Relaxed structures: amorphous Co75B20Sc5

A learned potential made each cell by melting and quenching, and DFT then relaxed it at 0 K.

A cell of the glass, with its volume free (20 B, 75 Co and 5 Sc atoms), relaxed in r2SCAN:
100
Lattice="10.0954 0 0 0 10.0954 0 0 0 10.0954" pbc="T T T"
Co 5.608 7.027 0.108
Co 0.042 4.455 0.41
Sc 7.28 4.978 0.447
B 1.145 0.255 0.545
Co 5.197 1.645 0.53
B 4.563 3.507 0.462
Co 2.512 3.745 0.488
B 7.11 2.329 0.576
Co 4.892 9.439 0.846
Co 9.144 0.44 0.854
Co 0.707 2.259 1.061
Co 2.1 6.256 1.101
Co 2.935 1.141 1.159
Co 2.419 8.896 1.297
Co 4.336 5.154 1.477
Sc 7.502 8.274 1.626
Co 0.061 8.348 1.664
Co 8.612 2.75 1.797
Co 6.912 0.831 2.017
Co 4.091 7.536 1.974
Co 10.075 6.008 2.065
Co 6.159 3.321 2.206
B 4.836 0.844 2.31
Co 3.881 2.801 2.417
B 10.088 4.027 2.42
Co 0.88 0.32 2.605
B 1.995 2.089 2.712
Co 2.029 4.372 2.758
B 8.976 0.903 2.889
Co 5.844 6.347 2.862
B 3.457 5.888 3.122
Co 5.238 9.098 3.344
Co 3.192 0.37 3.382
Sc 7.987 4.897 3.472
B 9.306 7.128 3.459
Co 0.237 2.506 3.614
Sc 1.721 7.618 3.559
Co 7.72 2.187 3.915
Co 4.759 4.487 3.914
Co 9.469 9.084 3.898
Co 5.375 1.73 4.073
Co 7.292 9.946 4.1
Co 0.375 5.158 4.344
Co 7.56 7.586 4.276
Co 4.199 7.045 4.687
B 3.601 8.949 4.719
Co 1.485 0.197 4.959
Sc 2.84 2.657 4.96
Co 2.716 5.207 4.99
Co 9.274 0.913 5.146
Co 6.456 3.55 5.219
Co 6.203 5.933 5.229
Co 9.085 3.327 5.516
Co 9.771 7.319 5.532
Co 5.828 8.708 5.625
Co 4.267 0.426 5.695
B 1.442 6.466 5.821
Co 6.699 1.046 6.015
Co 2.134 8.329 5.977
Co 8.351 5.456 6.06
Co 8.138 9.152 6.278
B 7.156 7.286 6.37
Co 0.701 1.944 6.548
Co 4.785 4.745 6.611
Co 0.711 4.732 6.669
B 5.296 7.004 6.688
Co 4.924 2.458 6.857
Co 0.256 9.459 7.018
Co 3.093 6.3 7.149
Co 2.678 0.985 7.29
Co 7.413 3.51 7.286
Co 2.768 3.799 7.3
Co 4.067 8.597 7.27
Co 8.58 1.198 7.44
B 9.433 3.166 7.507
Co 0.847 7.072 7.728
Co 8.649 7.22 7.69
B 6.694 1.732 7.925
B 2.109 8.669 7.93
Co 6.528 5.788 8.006
Co 6.452 8.327 8.118
Co 5.127 0.46 8.209
Co 9.163 4.994 8.415
B 4.775 6.919 8.36
Co 0.986 3.157 8.699
Co 0.325 0.84 8.858
Co 8.685 9.138 8.939
Co 3.682 2.404 8.955
Co 1.721 5.392 9.001
Co 6.037 3.239 9.094
Co 4.226 5.017 9.115
B 4.757 8.633 9.142
Co 3.004 9.912 9.272
B 7.529 7.167 9.403
Co 3.076 7.446 9.409
Co 8.748 2.63 9.457
Co 0.84 8.657 9.537
Co 7.053 0.529 9.564
B 1.973 1.646 9.609
Co 9.518 6.814 9.956

A cell of the glass, with its volume free (20 B, 75 Co and 5 Sc atoms), relaxed in r2SCAN:
100
Lattice="10.078 0 0 0 10.078 0 0 0 10.078" pbc="T T T"
B 2.608 6.126 0.034
Co 4.575 6.188 0.028
B 0.599 1.44 0.098
Co 6.871 1.937 0.478
Co 5.317 8.227 0.657
Co 8.843 0.528 0.938
Co 5.405 4.129 0.949
Co 9.545 6.823 0.852
Sc 0.874 4.675 1.009
Co 6.729 6.203 1.147
Co 5.233 0.56 1.4
Sc 3.009 2.149 1.366
Co 1.899 7.356 1.546
Co 1.155 0.151 1.571
Co 3.282 4.973 1.715
Co 7.266 8.943 1.703
Co 7.899 3.827 1.831
Co 3.275 9.263 1.755
Co 0.215 2.375 2.018
Co 9.634 8.613 2.107
B 8.32 1.992 2.23
B 8.881 5.463 2.171
Co 4.355 6.909 2.404
Co 5.58 2.712 2.673
B 5.239 9.059 2.691
B 6.161 7.462 2.763
Co 6.971 0.759 2.934
Co 8.063 7.095 3.011
B 9.811 4.132 3.089
Co 6.207 5.181 3.25
Co 9.413 0.526 3.351
Co 0.31 6.302 3.355
Co 1.785 3.864 3.511
Co 1.416 9.022 3.512
B 3.655 2.791 3.595
Co 1.946 1.315 3.679
Co 4.464 0.803 3.759
Co 2.541 6.522 3.781
Co 4.055 4.775 3.995
Co 8.329 5.014 4.137
Co 3.697 8.568 4.069
Co 7.66 2.767 4.154
Co 6.69 8.805 4.24
Co 9.209 8.348 4.544
Co 0.001 2.373 4.568
Co 5.15 6.836 4.839
B 8.231 0.092 4.883
Co 5.31 2.959 4.94
B 0.257 4.384 4.852
Co 6.468 0.932 5.239
Co 7.489 6.916 5.428
Co 1.301 7.847 5.394
Co 3.042 2.803 5.483
Co 2.747 0.015 5.661
Co 9.777 6.115 5.736
Co 1.953 5.324 5.774
Co 0.166 10.056 5.751
B 1.421 1.506 5.894
Co 5.078 9.255 5.854
Co 6.49 4.826 5.962
B 4.426 1.236 6.117
B 6.901 2.791 6.189
Co 8.741 3.927 6.158
Co 4.222 5.168 6.346
Co 8.56 1.559 6.423
Co 3.357 7.596 6.395
Co 0.937 3.209 6.641
Co 7.625 9.23 6.698
B 1.5 7.003 7.228
Co 9.655 7.813 7.217
Co 4.936 3.149 7.334
B 2.693 3.914 7.389
Co 6.161 1.137 7.478
Co 2.871 1.758 7.543
Co 7.897 5.995 7.531
Co 1.637 9.11 7.595
Sc 5.529 7.435 7.712
B 9.414 9.7 7.661
B 9.435 2.815 7.837
Co 4.07 9.812 7.847
Co 0.487 1.178 7.987
Co 7.474 3.244 8.09
Co 2.917 5.903 8.139
Sc 0.251 5.105 8.159
Co 5.943 5.066 8.638
Co 8.199 0.84 8.723
Co 1.55 2.984 9.138
B 5.685 3.157 9.234
Co 4.536 1.59 9.314
Co 1.054 7.202 9.268
Co 3.251 8.079 9.328
Sc 8.047 8.074 9.337
Co 6.181 9.883 9.335
Co 3.582 3.966 9.358
Co 2.317 0.45 9.488
Co 0.211 9.361 9.575
Co 9.183 2.804 9.842
Co 8.365 5.292 9.768
B 7.135 3.835 10.016
B 4.149 9.773 9.997

A cell of the glass, with its volume free (20 B, 75 Co and 5 Sc atoms), relaxed in r2SCAN:
100
Lattice="10.0866 0 0 0 10.0866 0 0 0 10.0866" pbc="T T T"
Co 4.954 3.189 0.088
Co 0.896 4.028 0.058
Co 4.106 6.86 0.091
Co 7.619 7.655 0.204
B 5.637 8.268 0.396
Sc 9.769 9.114 0.417
B 7.876 0.896 0.675
Co 9.387 2.258 0.752
Sc 6.307 5.558 0.865
Co 3.247 4.722 0.958
Co 1.469 6.239 1.121
Co 2.581 0.14 1.291
B 3.936 8.506 1.272
Sc 5.36 0.716 1.375
Co 2.974 2.497 1.475
Co 7.378 3.114 1.547
B 1.002 2.257 1.802
Co 9.199 4.767 1.771
Co 7.699 9.466 2.036
Co 1.725 8.264 2.205
B 8.372 1.262 2.282
Co 8.37 6.936 2.263
Co 5.759 7.939 2.341
Co 5.297 3.54 2.372
Co 0.302 0.479 2.471
Co 1.316 4.14 2.458
Sc 3.674 6.417 3.095
Co 9.45 2.7 3.211
Co 3.758 9.156 3.181
Co 0.665 6.428 3.27
Co 6.722 1.874 3.448
Co 3.376 3.815 3.446
Co 4.222 1.64 3.536
Co 9.807 8.518 3.497
B 1.901 9.889 3.587
Co 7.664 4.29 3.66
Co 1.766 1.908 3.811
B 9.854 4.659 3.775
Co 6.386 6.171 3.943
Co 5.831 9.872 3.904
Co 7.504 8.234 4.041
Co 8.639 0.424 4.173
Co 8.732 6.246 4.605
Co 1.758 4.901 4.653
Co 2.027 8.092 4.749
Co 5.481 3.853 4.769
B 9.97 1.815 4.892
B 3.69 4.831 5.242
Co 4.783 8.118 5.182
Co 3.443 0.187 5.254
Co 7.759 2.472 5.357
Co 1.04 0.122 5.481
Co 5.476 1.492 5.571
Co 3.375 2.693 5.601
Co 9.772 3.803 5.61
B 5.193 5.907 5.576
Co 9.35 8.478 5.824
Co 7.138 9.714 5.82
B 1.237 2.245 5.917
Co 0.625 6.323 6.019
Co 7.31 4.875 6.17
Co 3.158 6.557 6.165
Co 6.942 7.336 6.175
Co 9.141 0.942 6.576
B 8.801 6.546 6.643
B 1.145 8.175 6.632
B 6.254 3.132 6.697
Co 1.895 4.07 6.796
Co 4.445 4.599 7.072
Co 2.769 9.047 7.224
Co 5.158 9.578 7.161
B 5.958 6.003 7.293
Co 2.378 1.403 7.401
Co 6.87 1.157 7.478
Co 8.236 3.106 7.564
Co 4.725 2.337 7.742
Co 9.81 4.983 7.787
Co 8.08 8.937 7.847
Co 0.403 2.708 8.012
Co 0.568 9.775 7.97
Co 9.94 7.519 8.109
B 3.931 7.773 8.096
B 4.516 6.208 8.238
Co 7.784 6.221 8.348
Co 6.336 4.273 8.488
Sc 2.071 6.062 8.51
Co 5.908 7.673 8.518
B 5.368 0.836 8.893
Co 8.905 1.003 8.889
Co 2.795 3.461 8.901
B 2.301 10.045 9.013
B 4.291 4.855 9.271
Co 4.219 9.265 9.441
Co 3.564 1.417 9.549
Co 6.951 2.235 9.52
Co 8.553 4.158 9.618
Co 6.805 9.782 9.593
Co 1.231 1.506 9.834
Co 2.025 8.243 9.855
Co 9.538 6.281 10.049

A cell of the glass, with its volume free (20 B, 75 Co and 5 Sc atoms), relaxed in r2SCAN:
100
Lattice="10.0753 0 0 0 10.0753 0 0 0 10.0753" pbc="T T T"
Co 0.678 6.621 0.001
Co 8.254 3.967 0.072
Co 2.801 9.613 0.335
B 6.212 7.058 0.433
Co 8.414 9.977 0.39
Co 4.669 1.387 0.508
Co 4.026 3.938 1.007
Co 4.519 6.328 1.118
Co 2.433 2.111 1.25
Co 4.872 8.634 1.225
Co 0.503 0.624 1.319
Co 9.716 8.13 1.371
Co 2.001 5.201 1.517
Co 7.402 8.147 1.517
Co 6.406 0.305 1.602
Co 8.386 1.878 1.573
Co 7.195 5.646 1.623
Co 2.395 7.627 1.591
Co 9.61 5.524 1.679
Co 6.35 3.197 1.811
Co 0.138 3.185 2.128
B 2.073 9.721 2.164
B 8.286 3.943 2.275
Co 3.903 0.553 2.472
B 5.432 4.851 2.466
B 3.965 7.607 2.922
Co 8.497 9.949 2.879
B 9.842 1.414 3.132
Co 3.895 2.865 3.075
Co 3.739 5.551 3.153
Co 5.897 6.902 3.16
Co 0.507 9.086 3.266
Co 1.844 3.979 3.439
B 7.054 8.663 3.403
Co 1.732 1.286 3.521
Co 5.986 1.347 3.544
Co 8.474 7.153 3.453
Co 7.166 4.896 3.783
Sc 1.271 6.66 3.806
Co 5.197 9.175 3.791
Co 8.049 2.42 3.863
Co 2.801 9.048 3.916
Co 9.451 4.865 4.06
Co 5.576 3.442 4.491
Co 0.144 2.89 4.777
Co 4.072 0.989 4.88
Co 4.185 7.27 4.949
Co 7.397 0.036 4.966
Co 9.83 0.566 5.016
B 1.194 8.824 5.189
Co 2.571 2.715 5.272
Co 3.279 5.05 5.274
Co 6.695 7.865 5.28
B 1.953 0.467 5.415
Co 9.275 8.353 5.441
B 1.326 4.409 5.463
Co 8.463 6.246 5.745
Co 8.022 3.865 5.803
B 8.563 1.884 5.888
Co 6.478 1.957 6.081
Sc 5.811 5.516 6.117
Co 3.095 8.792 6.321
Co 1.378 6.932 6.363
Co 5.511 9.777 6.403
Co 4.381 3.072 6.579
Co 10.003 4.818 6.863
B 5.148 7.845 6.876
Co 0.898 9.483 7.032
Co 3.175 0.994 7.087
Sc 0.761 2.168 7.055
Co 3.565 6.595 7.216
Co 2.386 4.477 7.275
Co 7.249 7.668 7.497
Sc 8.293 0.102 7.564
Co 8.378 2.846 7.838
Co 9.603 7.348 7.835
Co 7.781 5.22 7.886
Co 6.115 3.534 8.006
B 4.379 4.78 8.13
Co 5.422 1.197 8.198
B 1.189 5.854 8.205
Co 4.271 9.026 8.422
B 2.34 9.757 8.393
Co 2.058 7.809 8.588
Co 5.296 6.789 8.728
B 9.57 5.514 8.804
Co 3.578 2.951 8.871
B 3.559 0.846 9.055
Co 1.597 1.319 9.262
B 8.568 8.378 9.279
Co 3.014 5.652 9.406
Co 6.504 9.003 9.355
Co 0.367 9.253 9.376
Co 9.449 1.739 9.525
Co 7.029 1.773 9.739
Sc 1.026 3.826 9.669
Co 8.077 6.573 9.727
B 5.426 3.026 9.861
Co 5.972 4.909 9.892
B 3.638 7.658 9.856
